Relaxed crystal structures

LiCoSn (F-43m), relaxed in PBE:
{"group": "F-43m", "cell": {"a": 5.937}, "sites": [["Sn", "4a", 0, 0, 0], ["Li", "4b", 0.5, 0.5, 0.5], ["Co", "4c", 0.25, 0.25, 0.25]]}
